Relaxed surfaces of Mo9N36Be4Si14Li6Na (Amm2)

Miller indices refer to the conventional cell with roughly a = 31.3 Å, b = 8.6 Å, c = 5.0 Å. A slab's termination, or an adsorbate's site, needn't be the most stable one. Unless it was free, the lattice is the bulk crystal's, which may come from another functional.

A (100) slab (8 Be, 12 Li, 18 Mo, 72 N, 2 Na and 28 Si atoms), relaxed in r2SCAN+rVV10:
140
Lattice="4.9855 0 0 -0.0014 8.636 0 0 0 46.2413" pbc="T T F"
Na 2.463 4.338 7.592
N 3.305 0.029 9.47
N 0.817 1.476 9.478
N 3.298 2.927 9.457
N 0.826 4.347 9.466
N 3.299 5.769 9.456
N 0.813 7.221 9.477
Si 1.646 0.03 10.03
Si 4.137 1.463 10.015
Si 4.136 7.233 10.027
Si 1.638 2.891 10.077
Si 4.147 4.348 10.071
Si 1.638 5.805 10.064
N 1.645 0.03 11.736
N 4.132 1.479 11.72
N 1.646 5.781 11.747
N 4.132 7.217 11.732
N 1.647 2.916 11.759
N 4.14 4.348 11.754
Mo 4.96 0.042 12.984
Mo 2.489 1.467 12.995
Mo 4.961 2.895 13.002
Mo 2.469 4.36 13.01
Mo 4.981 5.789 13.002
Mo 2.468 7.218 12.995
N 1.642 0.03 14.227
N 4.137 1.466 14.222
N 1.645 2.906 14.237
N 4.138 4.347 14.238
N 1.643 5.792 14.232
N 4.137 7.231 14.228
Be 4.139 1.465 15.932
Be 1.646 5.786 15.937
Si 1.644 0.034 15.962
Si 1.641 2.909 15.97
Si 4.139 4.352 15.971
Si 4.132 7.229 15.964
N 3.288 0.003 16.532
N 0.845 1.469 16.536
N 3.288 2.94 16.548
N 0.797 4.32 16.541
N 3.339 5.79 16.537
N 0.793 7.26 16.544
Li 4.974 0.025 18.079
Li 2.562 1.513 18.079
Li 4.885 2.856 18.081
Li 2.476 4.341 18.082
Li 0.067 5.835 18.08
Li 2.394 7.176 18.078
N 1.667 0.054 19.58
N 4.161 1.429 19.573
N 1.613 2.902 19.58
N 4.159 4.372 19.58
N 1.667 5.747 19.574
N 4.105 7.22 19.58
Si 3.309 0.02 20.169
Si 0.821 1.462 20.17
Be 3.308 2.906 20.191
Si 0.815 4.338 20.17
Si 3.313 5.781 20.17
Be 0.815 7.224 20.191
N 3.311 0.024 21.898
N 0.817 1.463 21.898
N 3.31 2.902 21.891
N 0.817 4.342 21.898
N 3.309 5.781 21.898
N 0.817 7.22 21.891
Mo 0 0.001 23.121
Mo 2.492 1.486 23.121
Mo 4.945 2.903 23.121
Mo 2.492 4.319 23.121
Mo 4.984 5.804 23.121
Mo 2.452 7.221 23.121
N 3.311 0.024 24.343
N 0.817 1.463 24.343
N 0.818 4.342 24.343
N 3.309 5.781 24.343
N 3.31 2.902 24.351
N 0.817 7.22 24.351
Be 0.814 7.224 26.05
Si 3.309 0.02 26.072
Si 0.821 1.463 26.072
Be 3.308 2.906 26.05
Si 0.816 4.338 26.072
Si 3.313 5.78 26.072
N 1.667 0.054 26.661
N 4.161 1.429 26.668
N 1.613 2.902 26.661
N 4.159 4.372 26.661
N 1.668 5.747 26.668
N 4.105 7.22 26.661
Li 4.969 0.023 28.159
Li 2.561 1.517 28.161
Li 4.887 2.858 28.163
Li 2.481 4.343 28.163
Li 0.069 5.831 28.163
Li 2.391 7.174 28.161
N 3.291 0.002 29.701
N 0.847 1.472 29.704
N 3.287 2.942 29.697
N 0.795 4.321 29.709
N 3.337 5.787 29.706
N 0.795 7.258 29.694
Si 1.646 0.034 30.27
Be 4.139 1.468 30.304
Si 1.64 2.911 30.278
Si 4.137 4.352 30.279
Be 1.645 5.783 30.31
Si 4.133 7.227 30.271
N 1.646 0.029 32.003
N 4.137 1.474 32.01
N 1.645 2.913 32.013
N 4.134 4.347 32.015
N 1.643 5.784 32.019
N 4.137 7.224 32.005
Mo 4.963 0.043 33.232
Mo 2.488 1.472 33.239
Mo 4.962 2.9 33.246
Mo 4.981 5.785 33.246
Mo 2.467 7.213 33.239
Mo 2.467 4.36 33.257
N 1.648 0.03 34.487
N 4.14 1.463 34.494
N 1.64 2.899 34.51
N 4.137 4.348 34.505
N 1.639 5.797 34.521
N 4.139 7.234 34.482
Si 1.655 0.03 36.17
Si 4.131 1.487 36.178
Si 1.644 2.915 36.215
Si 4.138 4.348 36.212
Si 1.644 5.781 36.227
Si 4.13 7.209 36.165
N 3.319 0.029 36.776
N 0.807 1.451 36.785
N 3.307 2.903 36.764
N 0.811 4.347 36.771
N 3.309 5.794 36.764
N 0.804 7.245 36.784
Na 4.956 0.02 38.649

A (100) slab (4 Be, 6 Li, 9 Mo, 36 N, 1 Na and 14 Si atoms), relaxed in r2SCAN+rVV10 with the first 51 atoms held:
70
Lattice="4.9855 0 0 -2.4921 4.318 0 0 0 44.1948" pbc="T T F"
N 4.135 1.412 11.74
N 1.643 2.845 11.729
N -0.844 4.288 11.74
Mo 2.469 1.421 12.996
Mo -0.004 2.848 12.996
Mo 2.469 4.276 12.993
N 4.139 1.408 14.232
N 1.644 2.848 14.226
N -0.849 4.288 14.232
Be 1.647 2.851 15.934
Si 4.134 1.408 15.967
Si -0.847 4.284 15.967
N 0.795 1.377 16.545
N 3.339 2.847 16.536
N 0.797 4.315 16.536
Li 2.394 1.461 18.08
Li 0.069 2.803 18.08
Li 2.479 4.294 18.081
N 4.106 1.417 19.581
N 1.668 2.889 19.574
N -0.825 4.264 19.581
Be 0.816 1.413 20.192
Si 3.314 2.856 20.17
Si 0.817 4.298 20.17
N 0.818 1.417 21.892
N 3.31 2.855 21.899
N 0.819 4.294 21.899
Mo 0 0 23.121
Mo 2.453 1.416 23.121
Mo 0 2.832 23.121
N 0.818 1.417 24.35
N 3.31 2.855 24.342
N 0.819 4.294 24.342
Be 0.816 1.413 26.05
Si 3.314 2.856 26.071
Si 0.817 4.298 26.071
N 4.106 1.417 26.66
N 1.668 2.889 26.667
N -0.825 4.264 26.66
Li 2.394 1.461 28.161
Li 0.069 2.803 28.161
Li 2.479 4.294 28.16
N 0.795 1.377 29.696
N 3.339 2.847 29.705
N 0.797 4.315 29.705
Si 4.134 1.408 30.274
Be 1.647 2.851 30.308
Si -0.847 4.284 30.274
N 4.139 1.408 32.01
N 1.644 2.848 32.015
N -0.849 4.288 32.01
Na 2.484 4.301 7.391
N 0.807 1.397 9.451
N 3.302 2.858 9.451
N 0.825 4.289 9.451
Si 1.64 2.84 10.043
Si 4.132 1.417 10.056
Si -0.839 4.287 10.056
Mo 2.469 1.42 33.233
Mo -0.004 2.848 33.233
Mo 2.469 4.276 33.233
N 4.137 1.409 34.47
N 1.645 2.848 34.484
N -0.848 4.288 34.47
Si 4.137 1.409 36.205
Si 1.645 2.848 36.219
Si -0.848 4.288 36.205
N 0.813 1.408 36.711
N 3.308 2.849 36.711
N 0.813 4.289 36.711
